Relaxed structures: Fm-3m NiSi2(111) on Pn-3m Cu2O(111)

7 cells of NiSi2(111) on 3 of Cu2O(111), with [12-3] along [1-21]; the film is strained by +3.3% and +3.3% in the plane and −1.8% along its normal. The learned potential PET-MAD placed the film on the substrate, for up to three pairs of terminations. DFT then relaxed up to 6 Å on each side of the interface, with the rest of the substrate held and the rest of the film rigid, and the same atoms of each slab alone.

The interface (108 Cu, 28 Ni, 54 O and 56 Si atoms), relaxed in r2SCAN+rVV10:
246
Lattice="0 10.3853 0 -8.9939 -5.1927 0 0 0 46.08" pbc="T T F"
O -2.997 1.243 6.8
O -5.995 6.436 6.8
O 0.001 6.436 6.8
Cu -6.021 -2.27 7.466
Cu -4.477 0.443 7.455
Cu -7.505 0.474 7.471
Cu -1.509 0.474 7.471
Cu -3.023 2.923 7.466
Cu -7.475 5.636 7.455
Cu -1.479 5.636 7.455
Cu -4.507 5.667 7.471
Cu -0.025 8.116 7.466
Cu -8.928 -2.817 7.684
Cu -5.93 2.376 7.684
Cu -2.932 7.569 7.684
O -5.997 -0.485 7.957
O -2.999 4.707 7.957
O -0.001 9.9 7.957
O -3.014 -1.74 9.246
O -6.012 3.453 9.246
O -0.016 3.453 9.246
Cu -5.992 -0.223 9.796
Cu -3.006 -0.016 9.824
Cu -8.989 4.969 9.796
Cu -2.994 4.97 9.796
Cu -6.004 5.177 9.824
Cu -0.008 5.177 9.824
Cu -7.521 -2.576 9.918
Cu -4.494 -2.589 9.911
Cu -7.492 2.603 9.911
Cu -4.523 2.617 9.918
Cu -1.496 2.603 9.911
Cu -1.525 7.809 9.918
O -3.011 1.713 10.432
O -6.009 6.906 10.432
O -0.013 6.906 10.432
O -5.996 0 11.63
O 0 0 11.63
O -2.998 5.193 11.63
Cu -5.996 -3.462 12.242
Cu -7.495 -0.865 12.242
Cu -4.497 -0.865 12.242
Cu -1.499 -0.865 12.242
Cu -5.996 1.731 12.242
Cu -2.998 1.731 12.242
Cu 0 1.731 12.242
Cu -7.495 4.327 12.242
Cu -4.497 4.327 12.242
Cu -1.499 4.327 12.242
Cu -2.998 6.923 12.242
Cu 0 6.924 12.242
O -2.998 -1.731 12.854
O -5.996 3.462 12.854
O 0 3.462 12.854
O -5.996 -3.462 14.078
O -2.998 1.731 14.078
O 0 6.924 14.078
Cu -7.495 -4.327 14.69
Cu -5.996 -1.731 14.69
Cu -2.998 -1.731 14.69
Cu -7.495 0.865 14.69
Cu -4.497 0.865 14.69
Cu -1.499 0.865 14.69
Cu -5.996 3.462 14.69
Cu -2.998 3.462 14.69
Cu 0 3.462 14.69
Cu -4.497 6.058 14.69
Cu -1.499 6.058 14.69
Cu 0 8.654 14.69
O -5.996 0 15.302
O 0 0 15.302
O -2.998 5.193 15.302
O -2.998 -1.731 16.526
O -5.996 3.462 16.526
O 0 3.462 16.526
Cu -7.495 -2.596 17.138
Cu -4.497 -2.596 17.138
Cu -5.996 0 17.138
Cu -2.998 0 17.138
Cu 0 0 17.138
Cu -7.495 2.596 17.138
Cu -4.497 2.596 17.138
Cu -1.499 2.596 17.138
Cu -5.996 5.193 17.138
Cu -2.998 5.193 17.138
Cu 0 5.193 17.138
Cu -1.499 7.789 17.138
O -5.996 -3.462 17.75
O -2.998 1.731 17.75
O 0 6.924 17.75
O -5.996 0 18.973
O 0 0 18.973
O -2.998 5.193 18.973
Cu -5.996 -3.462 19.585
Cu -7.495 -0.865 19.585
Cu -4.497 -0.865 19.585
Cu -1.499 -0.865 19.585
Cu -5.996 1.731 19.585
Cu -2.998 1.731 19.585
Cu 0 1.731 19.585
Cu -7.495 4.327 19.585
Cu -4.497 4.327 19.585
Cu -1.499 4.327 19.585
Cu -2.998 6.923 19.585
Cu 0 6.924 19.585
O -2.998 -1.731 20.198
O -5.996 3.462 20.198
O 0 3.462 20.198
O -5.996 -3.462 21.421
O -2.998 1.731 21.421
O 0 6.923 21.421
Cu -7.495 -4.327 22.033
Cu -5.996 -1.731 22.033
Cu -2.998 -1.731 22.033
Cu -7.495 0.865 22.033
Cu -4.497 0.865 22.033
Cu -1.499 0.865 22.033
Cu -5.996 3.462 22.033
Cu -2.998 3.462 22.033
Cu 0 3.462 22.033
Cu -4.497 6.058 22.033
Cu -1.499 6.058 22.033
Cu 0 8.654 22.033
O -5.997 0.001 22.627
O -2.995 5.195 22.591
O 0.001 10.381 22.602
O -2.988 8.597 23.846
O -8.91 -1.694 23.89
O -6.141 3.413 23.866
Cu -3.009 -0.012 24.352
Cu -0.048 0.172 24.417
Cu -4.575 2.575 24.371
Cu -1.465 2.628 24.42
Cu -2.949 5.12 24.407
Cu -4.515 7.719 24.415
Cu -7.411 -2.637 24.464
Cu -6.158 0.059 24.453
Cu -7.659 2.559 24.513
Cu -6.06 5.169 24.46
Cu -1.506 7.71 24.521
Cu -8.992 -0.023 24.719
O -3.027 1.741 24.9
O -5.944 6.857 25.17
O -0.074 6.915 25.365
O -0.145 0.321 26.217
O -2.965 5.019 26.206
O -6.299 0.081 26.251
Cu -4.717 -0.867 26.544
Cu -4.603 4.186 26.547
Cu -7.655 4.456 26.536
Cu -1.632 -0.743 26.55
Cu -3.113 6.855 26.571
Cu -2.982 2.177 26.767
O -3.142 -1.719 26.884
Cu -7.866 -0.806 27.114
Cu -0.59 2.089 27.118
O -6.229 3.403 27.198
Cu -1.34 4.478 27.201
Cu -5.66 6.498 27.164
Cu -0.136 7.568 27.23
O -7.538 -2.855 27.323
Cu -5.334 1.455 27.298
Si -8.891 0.463 28.753
Si -2.308 2.757 28.815
Si -3.804 6.441 28.839
Si -7.549 -3.151 28.944
Si -4.963 -0.226 28.922
Si -6.275 3.477 28.893
Si -1.101 9.349 28.873
Ni -0.684 1.254 29.628
Ni -4.532 2.026 29.552
Ni -8.417 2.691 29.57
Ni -2.028 4.979 29.625
Ni -5.891 5.709 29.583
Ni -3.271 -1.711 29.651
Ni -7.131 -0.934 29.672
Si -2.834 0.533 30.234
Si -6.714 1.263 30.226
Si -4.136 4.237 30.215
Si -8.01 4.942 30.204
Si -5.42 -2.449 30.265
Si -0.29 3.512 30.276
Si -1.585 7.169 30.258
Si -4.565 1.998 31.834
Si -8.445 2.716 31.845
Si -3.292 -1.72 31.896
Si -7.151 -0.968 31.92
Si -0.728 1.251 31.889
Si -2.022 4.963 31.886
Si -5.87 5.703 31.853
Ni -5.443 -2.456 32.605
Ni -2.875 0.52 32.595
Ni -6.714 1.269 32.582
Ni -0.31 3.481 32.606
Ni -4.167 4.223 32.58
Ni -8.014 4.949 32.57
Ni -1.589 7.191 32.609
Si -7.588 -3.206 33.31
Si -5.013 -0.218 33.312
Si -8.869 0.524 33.313
Si -2.456 2.748 33.311
Si -6.301 3.487 33.308
Si -3.733 6.448 33.316
Si -1.159 9.421 33.314
Si -5.437 -2.441 34.92
Si -2.867 0.526 34.92
Si -6.722 1.268 34.92
Si -0.297 3.493 34.92
Si -4.152 4.235 34.92
Si -8.007 4.977 34.92
Si -1.582 7.202 34.92
Ni -7.579 -3.183 35.619
Ni -5.009 -0.216 35.619
Ni -8.864 0.526 35.619
Ni -2.439 2.751 35.619
Ni -6.294 3.493 35.619
Ni -3.724 6.46 35.619
Ni -1.155 9.428 35.619
Si -3.297 -1.699 36.358
Si -7.151 -0.957 36.358
Si -0.727 1.269 36.358
Si -4.581 2.01 36.358
Si -8.436 2.752 36.358
Si -2.012 4.978 36.358
Si -5.866 5.719 36.358
Si -7.579 -3.182 37.978
Si -5.009 -0.215 37.978
Si -8.864 0.527 37.978
Si -2.439 2.752 37.978
Si -6.294 3.494 37.978
Si -3.724 6.461 37.978
Si -1.155 9.428 37.978
Ni -3.297 -1.7 38.638
Ni -7.151 -0.958 38.638
Ni -0.727 1.267 38.638
Ni -4.582 2.009 38.638
Ni -8.436 2.751 38.638
Ni -2.012 4.976 38.638
Ni -5.866 5.718 38.638
Si -5.439 -2.441 39.357
Si -2.869 0.526 39.357
Si -6.724 1.268 39.357
Si -0.299 3.493 39.357
Si -4.154 4.235 39.357
Si -8.009 4.977 39.357
Si -1.584 7.202 39.357

The strained slab of Fm-3m NiSi2(111) alone (28 Ni and 56 Si atoms), relaxed in r2SCAN+rVV10:
84
Lattice="0 10.3853 0 -8.9939 -5.1927 0 0 0 24" pbc="T T F"
Si -7.583 -3.236 6.773
Si -5.013 -0.269 6.773
Si -8.868 0.473 6.773
Si -2.444 2.698 6.773
Si -6.298 3.44 6.773
Si -3.729 6.407 6.773
Si -1.159 9.374 6.773
Ni -3.3 -1.746 7.463
Ni -7.155 -1.004 7.463
Ni -0.73 1.222 7.463
Ni -4.585 1.963 7.463
Ni -8.44 2.705 7.463
Ni -2.015 4.931 7.463
Ni -5.87 5.673 7.463
Si -5.446 -2.489 8.114
Si -2.876 0.479 8.114
Si -6.731 1.22 8.114
Si -0.306 3.446 8.114
Si -4.161 4.188 8.114
Si -8.015 4.929 8.114
Si -1.591 7.155 8.114
Si -3.297 -1.742 9.735
Si -7.152 -1.001 9.735
Si -0.728 1.225 9.735
Si -4.582 1.966 9.735
Si -8.437 2.708 9.735
Si -2.013 4.934 9.735
Si -5.867 5.676 9.735
Ni -5.444 -2.48 10.466
Ni -2.874 0.488 10.466
Ni -6.729 1.229 10.466
Ni -0.304 3.455 10.466
Ni -4.159 4.197 10.466
Ni -8.013 4.938 10.466
Ni -1.589 7.164 10.466
Si -7.587 -3.22 11.201
Si -5.017 -0.252 11.201
Si -8.872 0.489 11.201
Si -2.448 2.715 11.201
Si -6.302 3.457 11.201
Si -3.732 6.424 11.201
Si -1.163 9.391 11.201
Si -5.429 -2.47 12.803
Si -2.86 0.497 12.803
Si -6.714 1.239 12.803
Si -0.29 3.464 12.803
Si -4.144 4.206 12.803
Si -7.999 4.948 12.803
Si -1.575 7.173 12.803
Ni -7.571 -3.212 13.502
Ni -5.002 -0.245 13.502
Ni -8.856 0.497 13.502
Ni -2.432 2.722 13.502
Ni -6.287 3.464 13.502
Ni -3.717 6.431 13.502
Ni -1.147 9.399 13.502
Si -3.289 -1.727 14.241
Si -7.144 -0.986 14.241
Si -0.719 1.24 14.241
Si -4.574 1.982 14.241
Si -8.428 2.723 14.241
Si -2.004 4.949 14.241
Si -5.859 5.691 14.241
Si -7.571 -3.211 15.861
Si -5.002 -0.244 15.861
Si -8.856 0.498 15.861
Si -2.432 2.723 15.861
Si -6.287 3.465 15.861
Si -3.717 6.432 15.861
Si -1.147 9.4 15.861
Ni -3.289 -1.729 16.521
Ni -7.144 -0.987 16.521
Ni -0.72 1.239 16.521
Ni -4.574 1.98 16.521
Ni -8.429 2.722 16.521
Ni -2.004 4.948 16.521
Ni -5.859 5.689 16.521
Si -5.431 -2.47 17.24
Si -2.862 0.497 17.24
Si -6.716 1.239 17.24
Si -0.292 3.465 17.24
Si -4.147 4.206 17.24
Si -8.001 4.948 17.24
Si -1.577 7.173 17.24
